Relaxed surfaces of SiC (F-43m)

Miller indices refer to the conventional cell with roughly a = 4.3 Å. A slab's termination, or an adsorbate's site, needn't be the most stable one. Unless it was free, the lattice is the bulk crystal's, which may come from another functional.

A (100) slab (14 C and 14 Si atoms), relaxed in r2SCAN+rVV10 with the first 12 atoms held:
28
Lattice="3.0775 0 0 0 6.155 0 0 0 27.8648" pbc="T T F"
C 0 1.539 11.212
C 0 4.616 11.212
Si 1.539 1.539 12.3
Si 1.539 4.616 12.3
C 1.539 0 13.388
C 1.539 3.077 13.388
Si 0 0 14.476
Si 0 3.077 14.476
C 0 1.539 15.564
C 0 4.616 15.564
Si 1.539 1.539 16.653
Si 1.539 4.616 16.653
C 0 2.386 7.09
C 0 3.769 7.09
Si 1.539 1.704 7.902
Si 1.539 4.451 7.902
C 1.539 0 8.828
C 1.539 3.077 9.204
Si 0 0 10.04
Si 0 3.077 10.201
C 1.539 0 17.745
C 1.539 3.077 17.729
Si 0 0 18.841
Si 0 3.077 18.812
C 0 1.547 19.906
C 0 4.607 19.906
Si 1.539 1.677 21.012
Si 1.539 4.478 21.012

A (110) slab (14 C and 14 Si atoms), relaxed in r2SCAN+rVV10 with the first 8 atoms held:
28
Lattice="3.0775 0 0 0 4.3522 0 0 0 33.7237" pbc="T T F"
Si 1.539 2.176 14.554
C 0 3.264 14.554
Si 0 0 16.092
C 1.539 1.088 16.092
Si 1.539 2.176 17.631
C 0 3.264 17.631
Si 0 0 19.17
C 1.539 1.088 19.17
C 1.539 1.054 6.868
Si 0 0.206 7.098
Si 1.539 2.172 8.342
C 0 3.236 8.382
Si 0 0.007 9.95
C 1.539 1.097 9.933
Si 1.539 2.172 11.472
C 0 3.261 11.477
Si 0 0.001 13.016
C 1.539 1.088 13.016
Si 1.539 2.177 20.707
C 0 3.264 20.708
C 1.539 1.085 22.247
Si 0 4.348 22.252
Si 1.539 2.183 23.774
C 0 3.273 23.791
C 1.539 1.06 25.342
Si 0 4.348 25.382
Si 1.539 2.382 26.626
C 0 3.23 26.856
